Relaxed crystal structures

Y3Co2 (Pnnm), relaxed in r2SCAN:
{"group": "Pnnm", "cell": {"a": 9.496, "b": 12.102, "c": 4.038}, "sites": [["Y", "4g", 0.0683, 0.1387, 0], ["Y", "4g", 0.1304, 0.6148, 0], ["Y", "4g", 0.3088, 0.8776, 0], ["Co", "4g", 0.3482, 0.2779, 0], ["Co", "4g", 0.3911, 0.462, 0]]}

TiMnCoSi (F-43m), relaxed in r2SCAN:
{"group": "F-43m", "cell": {"a": 5.677}, "sites": [["Ti", "4a", 0, 0, 0], ["Si", "4b", 0.5, 0.5, 0.5], ["Co", "4c", 0.25, 0.25, 0.25], ["Mn", "4d", 0.75, 0.75, 0.75]]}

Ti2Co3IrBe2 (Pn-3m), relaxed in r2SCAN:
{"group": "Pn-3m", "origin": 1, "cell": {"a": 5.68}, "sites": [["Ir", "2a", 0, 0, 0], ["Ti", "4b", 0.25, 0.25, 0.25], ["Be", "4c", 0.75, 0.75, 0.75], ["Co", "6d", 0, 0.5, 0.5]]}

VFeCoBe (P4/nmm), relaxed in r2SCAN:
{"group": "P4/nmm", "origin": 1, "cell": {"a": 3.847, "c": 5.434}, "sites": [["Co", "2a", 0, 0, 0], ["Fe", "2b", 0, 0, 0.5], ["V", "2c", 0, 0.5, 0.2575], ["Be", "2c", 0, 0.5, 0.75]]}

VFeCoBe (P42/mmc), relaxed in r2SCAN:
{"group": "P4_2/mmc", "cell": {"a": 3.834, "c": 5.481}, "sites": [["Co", "2e", 0, 0, 0.25], ["Fe", "2f", 0.5, 0.5, 0.25], ["V", "2c", 0, 0.5, 0], ["Be", "2d", 0, 0.5, 0.5]]}

VFeCoBe (R-3m), relaxed in r2SCAN:
{"group": "R-3m", "cell": {"a": 3.843, "c": 18.833}, "sites": [["V", "3a", 0, 0, 0], ["V", "3b", 0, 0, 0.5], ["Fe", "6c", 0, 0, 0.124], ["Be", "6c", 0, 0, 0.2489], ["Co", "6c", 0, 0, 0.374]]}

VFeCoBe (R-3m), relaxed in PBEsol:
{"group": "R-3m", "cell": {"a": 3.832, "c": 18.753}, "sites": [["Be", "3a", 0, 0, 0], ["Be", "3b", 0, 0, 0.5], ["Fe", "6c", 0, 0, 0.1247], ["V", "6c", 0, 0, 0.2483], ["Co", "6c", 0, 0, 0.3746]]}
